Relaxed structures: amorphous Zn66W20Si14 oxide

A learned potential made each cell by melting and quenching, and DFT then relaxed it at 0 K.

A cell of the glass, with its volume free (O60Si5W8Zn26), relaxed in r2SCAN+rVV10:
99
Lattice="10.8708 0 0 0 10.8708 0 0 0 10.8708" pbc="T T T"
O 2.317 1.411 0.009
Zn 8.095 2.657 -0.001
O 4.295 7.955 0.054
W 1.295 10.709 0.065
Zn 9.857 4.74 0.538
Si 4.412 9.547 0.458
O 8.636 0.065 0.601
O 0.902 4.231 0.916
O 2.933 9.94 1.125
Zn 4.462 6.472 1.368
Zn 10.247 7.852 1.447
Zn 7.189 8.934 1.419
O 8.312 3.759 1.476
O 5.701 4.98 1.481
O 1.136 7.075 1.461
O 0.297 10.138 1.509
O 5.095 2.037 1.567
O 5.552 9.933 1.563
O 9.183 6.224 1.688
W 7.396 5.696 1.906
Zn 2.334 8.334 2.047
O 10.189 1.77 2.143
O 3.193 5.029 2.083
W 9.338 0.21 2.254
O 6.727 7.31 2.292
O 8.953 9.057 2.444
Zn 4.739 3.636 2.472
Zn 5.797 0.688 2.666
W 1.659 4.227 2.718
O 2.119 2.575 2.783
O 3.925 7.666 2.866
O 7.781 0.67 2.98
Zn 9.253 3.247 3.207
O 10.753 4.538 3.319
O 7.434 5.095 3.61
O 10.246 10.642 4.194
Zn 8.917 9.005 4.339
O 5.134 3.975 4.409
Si 4.326 8.002 4.383
O 5.417 9.21 4.516
O 5.324 1.016 4.61
O 2.098 4.755 4.555
O 10.663 2.409 4.823
O 8.044 2.942 4.762
O 2.024 1.005 4.934
O 2.919 8.478 5.083
O 4.903 6.73 5.195
W 6.795 4.091 5.293
Zn 0.345 4.291 5.288
W 0.335 0.835 5.426
Zn 3.759 5.151 5.364
O 7.74 10.475 5.37
Zn 3.702 1.53 5.658
W 6.01 10.569 5.745
O 8.724 7.985 5.817
O 7.37 5.595 6.163
Si 2.777 9.3 6.488
O 1.266 9.909 6.515
O 3.892 10.52 6.47
Zn 9.33 6.419 6.555
O 10.239 4.821 6.748
Zn 6.098 7.018 6.721
O 6.208 3.318 6.793
O 3.33 2.824 6.972
O 10.723 1.191 7.129
O 6.194 8.986 7.069
Zn 8.185 9.217 7.148
O 6.015 0.629 7.303
O 3.717 5.332 7.319
O 3.335 8.47 7.784
O 10.816 7.581 7.914
Zn 0.245 9.491 8.074
Zn 4.84 9.844 8.302
O 9.267 10.199 8.299
Zn 6.212 2.269 8.366
W 3.284 3.932 8.41
Zn 10.557 4.281 8.476
Zn 9.455 1.345 8.671
O 5.852 6.763 8.665
O 8.471 6.963 8.663
O 1.558 3.532 8.824
Zn 3.907 7.046 8.987
Si 10.031 7.194 9.249
O 7.655 1.684 9.385
O 4.569 2.974 9.359
Si 7.113 7.012 9.65
O 1.557 9.521 9.657
O 3.099 5.448 9.769
O 9.879 3.189 9.894
O 10.659 5.816 9.857
Zn 8.6 9.73 10.002
O 4.589 10.561 10.046
O 10.836 0.721 10.109
O 7.093 8.521 10.321
O 9.939 8.302 10.422
Zn 0.824 2.69 10.553
O 7.374 5.884 10.749
Zn 4.277 1.596 10.81
Zn 1.614 5.925 10.86

A cell of the glass, with its volume free (O60Si5W8Zn26), relaxed in r2SCAN+rVV10:
99
Lattice="11.2774 0 0 0 11.2774 0 0 0 11.2774" pbc="T T T"
O 3.577 2.147 0.321
O 11.223 3.976 0.347
O 4.446 10.727 0.375
O 1.034 1.304 0.483
O 3.667 7.82 0.513
W 2.854 0.203 0.641
O 0.414 7.363 0.613
O 8.159 4.217 0.748
O 1.877 9.998 0.901
W 10.672 0.734 0.958
Zn 7.469 2.396 1.128
O 9.731 6.088 1.275
O 9.296 1.847 1.458
Zn 1.031 3.522 1.899
Si 11.117 6.652 1.987
O 10.76 10.567 1.982
O 2.817 0.71 2.423
O 5.621 7.306 2.423
W 3.802 7.833 2.376
Zn 8.425 5.239 2.473
O 7.919 10.482 2.54
O 2 7.792 2.65
O 0.541 5.398 2.706
O 6.786 1.73 2.787
O 0.136 1.932 2.765
O 2.713 3.743 2.794
Zn 0.795 9.315 2.776
O 4.148 9.465 2.919
O 10.659 7.838 3.068
Zn 8.564 8.873 3.249
O 6.387 4.957 3.268
O 8.006 6.996 3.337
Zn 3.527 2.27 3.412
Si 7.451 0.369 3.508
Zn 9.706 2.338 3.453
Si 6.456 6.543 3.603
Zn 2.201 5.349 3.738
Zn 1.139 0.742 3.806
O 3.723 6.505 3.817
O 8.809 3.937 3.944
Zn 6.8 3.323 4.065
O 1.483 10.252 4.357
Zn 3.479 10.444 4.425
O 8.675 1.002 4.463
O 6.313 11.138 4.579
O 4 1.067 4.781
Zn 10.422 7.566 4.985
O 6.143 6.995 5.147
O 8.931 8.945 5.187
Si 5.451 0.903 5.505
Zn 9.5 4.674 5.546
O 1.295 5.021 5.492
O 1.08 1.63 5.601
O 6.263 2.315 5.614
Zn 4.254 7.249 5.556
O 3.662 9.07 5.866
Zn 7.707 7.738 6.132
Zn 8.158 1.654 6.199
O 9.419 6.354 6.247
Zn 1.709 9.426 6.237
O 9.928 2.953 6.413
O 0.186 8.322 6.482
Zn 9.907 9.566 6.745
O 5.24 0.149 6.91
W 11.137 1.671 6.879
O 10.199 0.152 7.019
O 3.435 6.227 6.979
W 2.038 5.13 7.115
Zn 4.987 9.477 7.244
O 6.75 8.72 7.545
O 2.114 10.928 7.539
O 2.59 3.504 7.589
Zn 10.508 6.962 7.856
O 7.801 1.637 7.998
Zn 2.589 1.58 8.243
O 0.771 5.79 8.19
O 9.169 8.42 8.203
Zn 6.153 0.818 8.442
O 0.591 2.005 8.442
O 4.486 1.945 8.833
O 4.035 9.615 8.955
Si 2.491 10.185 8.953
W 7.638 8.99 9.294
Zn 8.889 1.167 9.41
O 1.49 9.014 9.393
O 7.227 10.737 9.45
O 9.344 3.084 9.837
O 9.731 5.886 9.833
O 2.505 0.235 9.962
O 6.342 8.07 10.117
O 4.666 4.478 10.324
W 4.795 2.77 10.427
O 9.978 0.276 10.647
O 8.807 8.855 10.688
Zn 4.786 9.016 10.661
O 6.45 2.196 10.841
W 9.65 4.424 10.93
Zn 9.974 7.486 10.979
Zn 1.852 8.261 11.071

A cell of the glass, with its volume free (O60Si5W8Zn26), relaxed in r2SCAN+rVV10:
99
Lattice="10.8039 0 0 0 10.8039 0 0 0 10.8039" pbc="T T T"
O 0.622 6.748 0.101
O 5.544 5.053 0.225
Zn 3.98 0.253 0.511
O 2.806 4.392 0.612
O 3.114 9.273 0.596
O 8.092 10.205 0.602
O 5.308 8.039 0.712
O 4.09 2.11 1.07
W 7.124 4.964 1.104
Zn 9.846 9.691 1.407
O 7.611 6.612 1.522
Zn 6.89 8.908 1.535
Zn 4.014 5.445 1.75
O 5.241 10.319 1.927
Zn 0.875 6.918 1.962
O 2.968 7.074 2.122
W 3.902 8.68 2.231
O 7.765 3.621 2.27
O 10.096 7.984 2.384
O 0.35 10.644 2.421
O 9.998 2.299 2.606
O 5.678 5.045 2.706
Zn 3.271 2.508 2.798
Zn 6.083 0.769 3.061
O 0.777 5.401 3.13
Si 0.255 1.241 3.206
Si 8.607 2.744 3.349
O 7.848 9.107 3.322
O 2.818 9.534 3.338
O 5.296 8.017 3.352
O 1.675 1.924 3.558
O 3.24 4.355 3.627
Zn 6.561 6.529 3.594
O 7.796 1.354 3.661
Si 9.118 8.121 3.688
O 4.826 2.148 4.004
O 8.416 6.745 4.231
Zn 1.056 9.703 4.276
Zn 5.161 4.04 4.352
W 1.849 5.234 4.556
O 5.199 10.654 4.646
O 8.925 3.581 4.701
O 10.644 0.776 4.763
O 10.032 8.861 4.83
Zn 6.257 9.062 4.863
Zn 8.768 0.122 5.027
O 2.807 6.643 5.009
O 6.094 5.4 5.355
Zn 9.174 5.436 5.412
Zn 1.235 2.008 5.657
O 0.282 6.038 5.656
W 4.634 1.191 5.765
O 1.665 3.917 5.833
O 1.827 9.009 5.984
O 2.887 0.952 6.158
O 5.282 7.91 6.154
O 7.514 9.869 6.152
Zn 0.287 7.857 6.256
O 5.164 2.832 6.378
O 8.12 1.351 6.547
Zn 9.089 2.897 6.637
Zn 3.274 7.709 6.611
W 5.893 6.336 6.899
O 5.53 0.331 7.123
O 7.671 6.845 7.069
O 0.108 2.241 7.274
O 9.338 4.656 7.27
Zn 0.506 4.91 7.382
Zn 8.318 8.583 7.384
Zn 2.238 10.147 7.442
Si 7.2 0.388 7.482
O 4.146 5.946 7.453
O 10.223 8.582 7.83
O 6.348 4.868 8.194
Zn 5.774 2.953 8.293
O 3.327 8.807 8.337
O 0.978 6.635 8.395
O 1.389 0.458 8.624
O 7.877 10.103 8.571
Zn 8.228 5.257 8.712
O 6.89 1.504 8.796
O 5.778 7.621 8.817
W 0.679 2.052 9.045
O 1.053 3.935 9.014
Zn 4.596 5.244 9.305
O 4.134 3.28 9.375
W 10.587 7.629 9.463
O 8.99 6.905 9.561
W 4.458 8.324 9.778
Zn 9.318 10.627 9.757
O 9.967 1.634 9.877
O 4.997 10.191 9.874
Zn 1.864 5.506 10.02
O 3.473 6.755 10.049
Zn 6.734 0.103 10.191
O 10.575 9.26 10.366
O 1.992 2.052 10.466
O 8.128 4.499 10.521
Si 3.29 2.997 10.729

A cell of the glass, with its volume free (O59Si6W7Zn26), relaxed in r2SCAN+rVV10:
98
Lattice="10.6676 0 0 0 10.6676 0 0 0 10.6676" pbc="T T T"
Zn 7.058 1.522 0.028
O 5.306 7.806 0.136
O 10.531 4.191 0.158
Zn 7.106 6.829 0.227
Si 3.872 6.96 0.205
O 5.186 1.222 0.263
O 2.519 3.605 0.319
O 0.11 6.912 0.277
O 7.719 3.321 0.368
O 2.767 8.126 0.43
O 7.076 10.229 0.73
O 2.666 0.766 0.985
O 8.325 7.934 1.08
W 0.935 0.343 1.253
O 9.558 10.452 1.373
O 3.69 6.001 1.52
O 6.401 5.668 1.669
W 7.378 4.13 1.963
O 8.997 5.177 2.044
Zn 9.826 6.917 2.049
Zn 4.465 1.466 2.07
Zn 10.317 3.7 2.099
Zn 2.844 4.338 2.149
W 8.086 9.484 2.158
O 0.279 1.758 2.282
Zn 2.372 7.99 2.335
O 5.906 3.102 2.369
O 1.297 9.817 2.575
O 6.437 8.643 2.833
Zn 5.11 6.51 2.903
O 8.468 2.926 3.147
O 3.337 2.649 3.155
O 1.195 4.189 3.172
O 0.872 7.126 3.168
O 9.212 8.496 3.289
O 4.02 8.217 3.416
O 7.895 0.133 3.528
O 5.006 0.21 3.461
Si 5.202 9.299 3.684
Zn 9.452 1.301 3.779
O 7.216 4.934 3.95
Zn 4.849 3.402 4.049
Zn 0.255 8.831 3.972
Zn 1.651 2.469 4.161
O 4.249 5.276 4.251
Zn 0.615 5.576 4.3
O 0.386 0.945 4.843
Zn 6.608 0.78 4.908
O 9.882 4.049 5.01
W 8.057 3.799 5.071
O 6.26 2.775 5.17
O 5.744 9.322 5.257
O 8.501 1.972 5.667
Si 4.377 5.819 5.781
O 5.699 6.756 5.75
O 0.671 9.162 5.786
O 1.948 2.942 6.134
O 0.206 6.126 6.082
O 7.99 8.021 6.142
Si 0.476 0.058 6.209
Si 6.417 8.147 6.218
O 3.085 6.579 6.406
O 7.871 4.845 6.532
Zn 9.024 6.534 6.471
Zn 1.47 7.555 6.47
O 4.217 1.448 6.82
Zn 0.24 4.054 6.77
O 4.541 4.628 6.912
O 6.908 0.487 6.965
Zn 5.492 2.944 7.021
O 1.809 0.439 7.063
Si 2.653 1.842 7.112
O 9.838 0.264 7.169
W 8.411 1.493 7.598
Zn 5.133 10.439 7.584
O 5.766 8.527 7.672
O 9.592 2.956 7.91
Zn 2.974 5.247 8.017
O 7.048 2.784 8.127
O 1.252 4.55 8.447
O 1.287 7.831 8.445
O 9.578 5.888 8.455
O 2.635 2.375 8.661
Zn 8.01 4.436 8.67
Zn 5.558 6.915 8.667
O 9.198 8.528 9.119
O 3.986 10.152 9.174
O 8.349 0.845 9.339
O 6.95 5.856 9.304
W 10.407 7.247 9.268
O 3.824 6.255 9.408
Zn 2.352 9.194 9.495
Zn 3.594 1.328 9.918
W 1.124 3.362 9.925
Zn 9.482 10.186 10.035
O 0.536 1.678 10.253
O 0.745 9.876 10.411
Zn 5.325 9.787 10.641
